Relaxed structures: amorphous In51Zn30Si19 oxide

A learned potential made each cell by melting and quenching, and DFT then relaxed it at 0 K.

A cell of the glass, with its volume free (In20O58Si8Zn12), relaxed in r2SCAN+rVV10:
98
Lattice="10.7309 0 0 0 10.7309 0 0 0 10.7309" pbc="T T T"
O 1.559 8.428 0.017
Zn 9.379 1.178 0.05
In 4.417 4.74 0.126
Zn 1.859 2.355 0.207
O 10.472 6.429 0.279
Si 1.322 6.838 0.255
O 2.48 0.525 0.433
O 8.198 2.644 0.721
O 4.719 6.706 0.727
Si 4.044 0.287 0.894
O 4.526 9.451 0.865
O 3.069 3.481 1.021
O 7.314 7.604 0.958
In 0.808 10.033 1.06
O 5.776 4.202 1.747
O 2.054 6.424 1.668
In 9.225 7.382 1.726
O 0.144 4.004 1.828
O 8.561 5.232 1.756
O 10.083 0.762 1.88
In 3.474 7.976 2.072
O 4.269 1.067 2.324
Zn 1.968 4.527 2.28
In 6.486 6.141 2.264
Zn 7.328 2.939 2.391
O 10.093 9.077 2.437
O 2.191 9.513 2.607
Zn 4.598 3.008 2.758
Si 9.764 4.713 2.783
O 7.702 10.358 2.857
Si 9.315 10.463 2.91
O 5.134 7.583 3.337
O 10.333 6.107 3.385
O 3.373 4.323 3.615
O 8.029 7.476 3.614
O 8.998 3.573 3.675
In 2.782 0.318 3.805
O 1.638 1.991 4.001
O 6.32 2.571 4.037
In 6.506 9.151 4.048
O 6.387 5.425 4.285
O 9.785 0.226 4.412
In 4.41 5.893 4.561
O 2.693 7.19 4.647
O 4.592 10.024 4.572
In 10.415 2.291 4.778
Zn 5.541 1.103 5.031
In 0.774 6.375 5.118
O 0.622 4.261 5.169
Si 8.478 7.292 5.183
In 7.505 4.085 5.331
In 2.498 3.433 5.365
O 9.943 8.023 5.46
O 2.004 10.175 5.65
In 3.473 8.767 5.845
O 3.999 1.964 5.886
O 7.169 8.031 5.861
O 8.736 5.859 5.953
O 6.795 10.689 5.953
In 10.655 9.919 6.056
O 8.874 2.768 6.235
O 3.862 4.947 6.317
O 0.326 1.19 6.655
Zn 2.373 0.955 7.045
In 7.868 1.224 7.15
O 0.987 6.45 7.2
O 6.487 4.307 7.26
Zn 7.134 9.164 7.363
O 2.095 2.939 7.529
In 4.569 3.205 7.53
O 8.933 10.134 7.599
O 3.644 7.957 7.682
Zn 4.246 6.183 7.847
In 9.731 6.178 7.904
In 10.585 2.546 8.109
O 0.534 9.238 8.052
O 3.66 0.105 8.198
O 5.916 1.581 8.22
Zn 1.843 4.831 8.3
Zn 1.869 7.907 8.493
Si 6.774 5.078 8.7
O 6.021 6.543 8.731
O 10.678 4.5 8.774
O 9.005 7.911 8.777
Si 9.797 9.323 8.787
Si 5.065 0.314 8.889
O 8.632 1.909 8.934
O 3.756 4.549 8.886
O 6.045 9.694 8.927
O 8.306 5.199 9.15
O 2.072 6.254 9.691
O 6.105 4.056 9.773
Zn 6.987 2.385 9.954
O 0.173 2.338 10.211
O 9.891 10.065 10.224
In 5.859 8.089 10.339
O 5.005 0.951 10.438
In 9.639 4.243 10.669

A cell of the glass, with its volume free (In22O62Si8Zn13), relaxed in r2SCAN+rVV10:
105
Lattice="10.9796 0 0 0 10.9796 0 0 0 10.9796" pbc="T T T"
O 3.768 1.715 0.025
O 9.063 0.699 0.125
O 5.623 4.396 0.155
O 7.816 6.225 0.235
O 1.737 6.806 0.277
O 6.296 9.553 0.321
In 2.641 8.679 0.745
O 0.997 1.642 0.911
O 4.3 7.231 0.897
In 8.183 2.276 1.017
O 0.664 9.794 1.043
O 9.953 3.718 1.127
O 2.664 3.885 1.153
Zn 9.42 5.921 1.19
In 6.078 6.317 1.259
Si 10.227 9.028 1.288
O 6.237 1.505 1.5
In 4.649 2.989 1.475
Zn 5.19 10.756 1.454
In 2.992 5.846 1.777
O 10.491 7.498 1.777
O 3.409 10.28 1.785
Zn 7.429 9.136 1.92
Zn 1.857 0.328 2.045
In 0.824 3.317 2.178
O 9.278 9.711 2.469
O 4.878 4.956 2.632
O 2.337 7.73 2.803
O 7.736 3.045 2.905
O 6.953 7.477 2.857
O 9.35 5.454 3.094
O 6.287 10.232 3.125
O 1.396 5.135 3.205
O 1.921 2 3.492
O 4.637 2.18 3.575
In 0.242 6.823 3.561
Si 8.686 4.11 3.686
In 6.6 1.167 3.801
O 1.451 9.797 4.083
Si 2.554 8.59 4.188
Zn 5.794 8.626 4.231
Si 3.239 2.223 4.437
O 9.88 3.261 4.405
O 8.849 0.831 4.542
In 5.367 4.795 4.615
In 9.382 9.693 4.58
In 7.927 6.891 4.677
O 3.973 9.208 4.684
O 7.641 4.716 4.769
O 9.922 7.619 4.861
Zn 2.021 5.183 5.092
O 3.306 3.724 5.173
O 5.674 6.774 5.204
O 2.14 7.342 5.245
Si 9.613 1.981 5.42
O 7.56 8.987 5.437
O 3.135 1.031 5.554
In 1.276 0.07 5.751
O 6.022 0.617 5.807
O 0.121 1.855 6.087
O 10.498 10.185 6.213
O 5.864 3.721 6.292
O 0.74 5.204 6.43
In 4.4 10.446 6.443
O 8.512 2.372 6.585
O 7.952 6.464 6.74
In 7.808 4.377 7.007
O 2.166 9.576 7.19
In 7.375 0.759 7.321
Zn 10.417 6.383 7.284
In 2.767 7.459 7.296
Zn 8.127 8.628 7.281
In 5.918 6.842 7.417
In 0.605 3.43 7.537
In 4.194 3.757 7.476
O 4.039 5.833 7.493
O 4.652 8.595 7.472
O 9.697 4.515 7.947
O 2.527 2.883 8.146
Zn 10.577 9.636 8.087
O 9.714 7.918 8.151
O 8.733 10.492 8.216
O 3.537 0.373 8.262
O 1.243 7.112 8.636
O 6.695 5.171 8.705
Si 2.452 10.227 8.711
O 6.191 0.04 8.911
O 5.543 2.896 8.932
O 6.954 8.144 8.874
O 0.944 10.588 9.2
O 0.087 2.344 9.352
Zn 5.298 9.111 9.444
Zn 4.81 1.176 9.556
O 1.252 4.657 9.716
Si 6.422 3.997 9.78
Zn 8.622 7.302 9.771
O 3.251 9.249 9.762
In 9.91 3.995 9.973
Si 0.956 6.231 9.964
In 7.866 10.296 10.116
O 7.862 3.286 10.16
In 2.102 2.767 10.271
O 10.304 6.123 10.292
Zn 10.902 0.684 10.531
O 9.268 8.906 10.945

A cell of the glass, with its volume free (In22O61Si8Zn12), relaxed in r2SCAN+rVV10:
103
Lattice="10.9666 0 0 0 10.9666 0 0 0 10.9666" pbc="T T T"
In 3.939 2.555 0.046
O 4.361 6.649 0.035
O 8.714 2.89 0.411
O 1.538 7.198 0.373
O 3.534 9.138 0.383
O 5.686 1.62 0.544
O 9.61 8.201 0.482
O 6.387 4.588 0.628
O 0.702 2.424 0.798
O 3.077 0.854 0.94
O 7.019 7.128 1.037
In 2.77 5.5 1.131
O 0.846 10.008 1.107
Zn 6.946 2.769 1.272
O 0.507 5.161 1.317
In 5.069 8.025 1.478
In 8.058 9.296 1.498
O 8.934 0.25 1.643
Zn 10.725 7.035 1.56
In 10.104 3.677 1.724
Si 7.087 5.602 1.677
Zn 4.863 0.284 1.778
O 6.083 9.77 1.793
O 3.471 3.685 1.936
O 8.697 5.332 2.016
In 1.163 0.83 2.092
In 2.172 8.72 2.069
O 3.469 6.897 2.564
Si 8.86 1.131 3.012
O 7.504 2.061 3.074
O 10.184 2.093 3.087
O 6.435 5.606 3.168
O 0.551 7.776 3.231
O 4.612 1.712 3.29
Si 3.414 2.809 3.3
O 8.622 8.242 3.329
O 3.63 9.838 3.271
O 1.964 2.167 3.574
Zn 8.549 6.353 3.706
O 5.517 8.052 3.855
O 0.761 10.757 3.901
O 8.85 0.076 4.236
In 4.711 6.148 4.276
In 10.328 9.315 4.276
Si 4.74 9.415 4.372
O 3.697 3.876 4.516
In 6.174 1.474 4.626
O 6.051 10.358 4.693
Zn 1.275 6.993 4.829
Zn 7.313 8.549 4.845
O 8.927 5.22 5.121
In 0.66 1.452 5.201
O 3.023 6.496 5.4
O 10.801 3.221 5.759
O 5.549 4.759 5.852
O 8.993 8.941 5.903
O 4.143 9.105 5.87
Si 4.374 3.66 6.004
Si 10.161 4.633 6.095
O 0.399 5.753 6.139
O 0.885 8.584 6.075
O 6.639 7.266 6.216
O 7.357 1.691 6.291
O 4.828 2.134 6.26
In 8.508 0.022 6.371
O 10.472 0.333 6.628
O 2.093 0.78 6.702
In 7.354 5.395 6.746
In 2.432 9.71 6.897
O 3.254 3.888 7.172
In 2.379 5.772 7.196
Zn 10.384 8.545 7.263
O 9.219 4.639 7.458
In 5.383 8.24 7.542
Zn 2.982 2.052 7.835
O 7.004 10.23 7.825
In 6.191 1.433 8.063
O 4.17 6.606 8.243
Zn 0.39 0.342 8.251
O 3.851 9.345 8.526
O 6.685 4.556 8.582
O 1.36 6.66 8.717
O 9.43 9.184 8.762
O 7.917 1.848 9.024
Si 7.81 9.414 9.029
O 4.369 1.349 9.052
O 7.033 7.964 9.087
O 1.344 9.745 9.063
In 8.605 3.77 9.348
O 1.837 1.645 9.442
O 10.917 3.521 9.491
In 5.153 5.296 9.688
In 2.922 7.754 9.759
O 10.453 0.853 9.958
In 0.344 5.538 10.092
O 9.277 5.61 10.094
In 3.05 10.757 10.058
Si 0.47 2.15 10.19
O 3.302 4.339 10.236
Zn 8.262 7.116 10.391
O 7.719 10.158 10.447
Zn 10.806 9.518 10.472
Zn 8.547 0.977 10.679

A cell of the glass, with its volume free (In20O58Si8Zn12), relaxed in r2SCAN+rVV10:
98
Lattice="10.8137 0 0 0 10.8137 0 0 0 10.8137" pbc="T T T"
Zn 4.195 6.707 0.007
O 7.18 3.039 0.059
O 5.992 5.721 0.116
In 5.961 1.33 0.184
O 6.767 8.763 0.289
In 1.143 0.732 0.553
Si 10.276 5.127 0.577
O 8.734 5.669 0.803
In 0.54 8.24 0.912
Zn 8.471 10 1.013
O 9.928 1.365 1.136
In 3.607 3.835 1.125
O 2.08 2.396 1.308
O 4.43 8.123 1.329
Si 5.67 9.159 1.46
O 5.299 10.725 1.47
In 7.179 4.535 1.691
O 9.528 8.695 1.882
O 0.085 4.771 2.075
O 1.32 10.27 2.158
O 5.401 3.497 2.271
O 1.55 7.376 2.38
Si 9.055 1.681 2.521
O 8.002 0.448 2.63
O 8.38 3.109 2.652
Zn 3.235 7.999 2.848
O 6.499 8.876 2.86
In 1.194 3.06 3.015
O 2.807 4.428 3.043
Zn 0.518 6.146 3.401
O 7.473 5.863 3.473
O 10.301 1.601 3.622
Si 1.926 10.496 3.652
O 4.221 6.51 3.851
In 9.827 8.927 3.879
O 3.28 9.611 3.925
O 2.194 1.243 4.106
In 5.445 3.078 4.248
In 5.99 7.467 4.282
In 6.841 10.542 4.305
Si 3.245 5.292 4.356
O 0.805 9.769 4.63
O 0.308 3.632 4.881
O 10.505 7.213 4.85
Si 7.797 5.394 5.008
O 1.886 5.894 4.979
O 5.635 1.244 5.092
O 8.664 10.004 5.117
Si 10.264 2.271 5.155
O 4.007 4.211 5.307
O 6.821 4.142 5.356
O 5.727 9.174 5.444
O 8.724 2.139 5.635
O 7.219 6.738 5.795
Zn 3.935 9.467 5.844
O 9.103 4.979 5.894
Zn 2.208 1.245 6.119
In 1.151 8.338 6.164
O 0.268 1.41 6.256
In 0.326 5.357 6.329
O 3.241 7.712 6.558
In 9.297 0.273 6.874
O 2.532 10.257 6.923
In 5.602 1.163 7.205
In 7.978 3.49 7.163
O 3.542 2.082 7.3
Zn 4.171 3.99 7.265
O 7.339 0.016 7.452
O 10.602 9.558 7.453
O 0.489 6.986 7.689
O 5.993 3.1 7.836
O 4.669 5.788 7.836
In 6.816 6.649 7.803
O 1.404 4.429 7.885
Si 3.986 7.305 7.951
O 9.332 2.235 8.246
O 5.389 8.166 8.223
Zn 0.357 3.063 8.633
O 7.701 5.014 8.592
Zn 10.002 8.045 8.694
In 1.428 10.04 8.732
O 8.101 7.915 8.978
O 5.219 0.356 9.139
In 6.774 9.664 9.086
O 3.006 7.46 9.227
O 1.107 1.412 9.281
In 3.316 1.427 9.31
Zn 1.669 5.864 9.291
Zn 6.113 4.173 9.592
O 0.001 9.353 10.137
In 8.946 2.18 10.259
O 2.697 10.497 10.326
O 7.832 0.312 10.397
O 4.506 2.762 10.362
O 10.332 3.815 10.422
O 0.198 6.388 10.623
O 2.932 5.293 10.738
Zn 7.593 6.926 10.675

A cell of the glass, with its volume free (In22O60Si7Zn13), relaxed in r2SCAN+rVV10:
102
Lattice="10.8829 0 0 0 10.8829 0 0 0 10.8829" pbc="T T T"
O 7.161 0.347 0.005
O 3.16 1.885 0.079
O 7.434 8.341 0.085
O 8.671 3.718 0.21
O 3.906 5.017 0.271
O 1.581 7.861 0.549
O 5.748 3.016 0.582
O 1.206 4.103 0.983
In 3.499 8.921 0.951
Si 5.18 4.418 1.149
O 0.879 0.891 1.228
Zn 8.886 7.341 1.169
O 4.807 10.539 1.197
O 6.396 5.553 1.28
Zn 10.208 10.581 1.265
In 6.894 9.878 1.617
In 2.657 5.444 2.046
Si 1.035 8.173 2.059
O 10.384 8.657 2.05
In 8.168 4.312 2.196
O 9.564 5.78 2.208
O 4.156 7.302 2.301
In 0.793 2.611 2.519
O 9.607 2.701 2.644
O 4.422 4.376 2.635
O 7.623 8.118 2.649
O 8.824 10.616 2.591
O 2.044 9.322 2.69
Zn 4.375 0.752 2.807
O 1.352 6.845 2.921
Zn 6.155 6.876 3.024
O 6.856 3.006 3.064
O 6.255 0.293 3.317
O 2.856 1.727 3.34
In 8.113 1.472 3.475
O 1.514 4.405 3.657
In 10.717 5.661 3.947
In 9.114 8.9 3.937
In 3.511 8.269 4.032
Zn 5.61 3.9 4.162
O 7.082 5.415 4.239
O 3.773 10.28 4.52
O 0.722 1.976 4.638
O 5.592 8.195 4.584
In 1.851 0.21 4.721
O 10.179 7.402 4.88
In 2.574 3.173 4.967
O 9.423 4.378 5.149
In 5.856 10.265 5.115
O 0.16 9.947 5.329
O 8.536 1.401 5.485
O 2.539 7.22 5.532
O 4.442 3.573 5.58
Si 7.94 4.956 5.574
O 7.837 9.472 5.594
Zn 10.147 2.656 5.721
O 5.083 6.2 6.292
Zn 9.525 10.744 6.347
O 7.108 3.815 6.43
In 6.667 7.713 6.39
O 5.571 1.002 6.481
O 8.109 6.251 6.528
In 0.461 8.137 6.466
O 2.828 1.111 6.642
Si 3.701 6.981 6.673
O 1.635 3.819 6.785
O 4.23 8.454 7.08
O 10.58 1.505 7.226
In 7.443 1.8 7.219
O 0.465 6.168 7.262
Si 4.254 1.332 7.428
In 5.178 4.397 7.399
Zn 1.444 2.101 7.739
Si 1.586 5.133 7.748
O 3.061 5.906 7.749
Zn 9.432 6.336 8.012
O 8.493 0.15 8.058
O 9.734 8.295 8.051
O 4.207 2.747 8.238
O 1.533 8.823 8.155
O 6.705 8.226 8.359
O 4.442 0.275 8.692
O 9.438 4.56 8.689
In 3.418 9.358 8.735
Zn 10.205 0.701 8.958
O 6.895 2.414 9.078
O 6.098 5.266 9.058
In 8.171 9.37 9.235
Zn 7.682 4.251 9.321
O 1.403 4.597 9.262
O 1.009 1.534 9.563
In 0.288 8.34 9.743
In 6.025 7.056 10.008
O 4.297 8.123 10.139
O 10.015 10.087 10.273
In 5.194 1.287 10.429
Zn 2.662 3.703 10.418
In 10.499 4.751 10.539
O 9.967 6.786 10.461
O 2.36 10.257 10.482
Si 1.869 0.889 10.792
Zn 7.869 2.064 10.836

A cell of the glass, with its volume free (In20O58Si8Zn12), relaxed in r2SCAN+rVV10:
98
Lattice="10.7183 0 0 0 10.7183 0 0 0 10.7183" pbc="T T T"
O 0.891 4.171 0.105
O 8.98 6.655 0.163
O 8.446 9.168 0.64
O 10.162 2.051 0.713
In 7.713 4.979 0.707
O 7.265 1.091 0.86
In 2.551 5.575 0.869
Zn 1.03 8.379 0.858
In 3.774 10.398 0.984
O 0.885 10.431 1.101
Si 10.642 3.493 1.221
O 2.983 8.321 1.239
Si 8.877 7.82 1.342
O 6.094 3.882 1.423
O 5.575 9.493 1.551
O 9.497 4.539 1.751
O 4.469 5.93 1.873
Zn 4.795 7.809 2.009
O 10.321 7.899 2.087
O 2.944 0.865 2.379
O 7.727 7.244 2.399
Si 5.059 4.534 2.508
O 0.691 3.172 2.69
O 1.683 5.757 2.712
In 0.953 1.014 2.807
O 3.863 3.474 2.813
In 7.774 0.923 2.86
O 9.799 0.632 3.433
O 8.073 2.962 3.488
Zn 2.221 4.088 3.635
In 0.8 7.244 3.697
In 9.659 4.074 3.921
O 5.821 4.884 3.911
O 5.683 8.035 3.879
Si 7.353 7.959 3.867
O 7.954 9.459 3.948
O 6.058 1.307 3.986
In 4.066 1.446 4.026
O 3.848 9.931 4.571
Zn 6.609 3.083 4.72
O 0.715 8.958 4.736
O 2.119 1.592 4.85
O 10.458 5.783 4.919
O 7.83 6.966 5.026
Si 4.732 8.694 5.085
In 9.641 10.188 5.111
O 2.644 4.782 5.348
Zn 2.072 10.303 5.427
O 3.777 7.402 5.477
O 10.175 2.852 5.577
In 4.619 5.353 5.56
O 4.856 3.13 5.81
O 8.276 0.898 6.112
Zn 1.172 5.371 6.32
O 5.726 8.972 6.341
O 7.748 3.475 6.394
In 9.345 6.963 6.375
O 0.406 0.339 6.505
Si 8.934 2.349 6.556
In 1.152 2.309 6.795
O 9.181 8.989 6.861
Zn 2.64 7.639 7.07
O 5.12 0.851 7.198
O 5.822 5.774 7.188
O 2.501 9.579 7.238
Si 4.7 2.427 7.257
In 6.996 10.388 7.284
O 0.708 7.122 7.35
O 3.113 2.275 7.724
O 1.055 4.202 7.817
Zn 5.555 7.647 7.833
In 0.314 9.418 7.812
O 9.581 2.364 8.024
In 7.293 4.516 8.141
O 9.011 5.911 8.175
O 5.455 3.281 8.441
In 3.506 0.197 8.532
O 3.806 6.993 8.488
O 6.94 8.687 8.735
O 7.069 0.71 9.091
Zn 4.718 5.337 9.102
In 0.252 5.565 9.148
Zn 7.945 7.226 9.334
O 10.039 10.614 9.472
O 1.654 1.171 9.554
O 1.403 9.31 9.653
Zn 2.646 2.814 9.848
O 6.542 5.842 9.813
O 4.402 9.547 9.777
In 8.846 1.579 9.861
O 7.801 3.452 9.95
Zn 3.071 8.067 9.897
Si 0.741 0.02 10.244
O 3.597 4.374 10.291
O 1.41 6.798 10.336
O 4.148 1.428 10.396
In 5.94 2.408 10.492
In 6.668 9.896 10.546
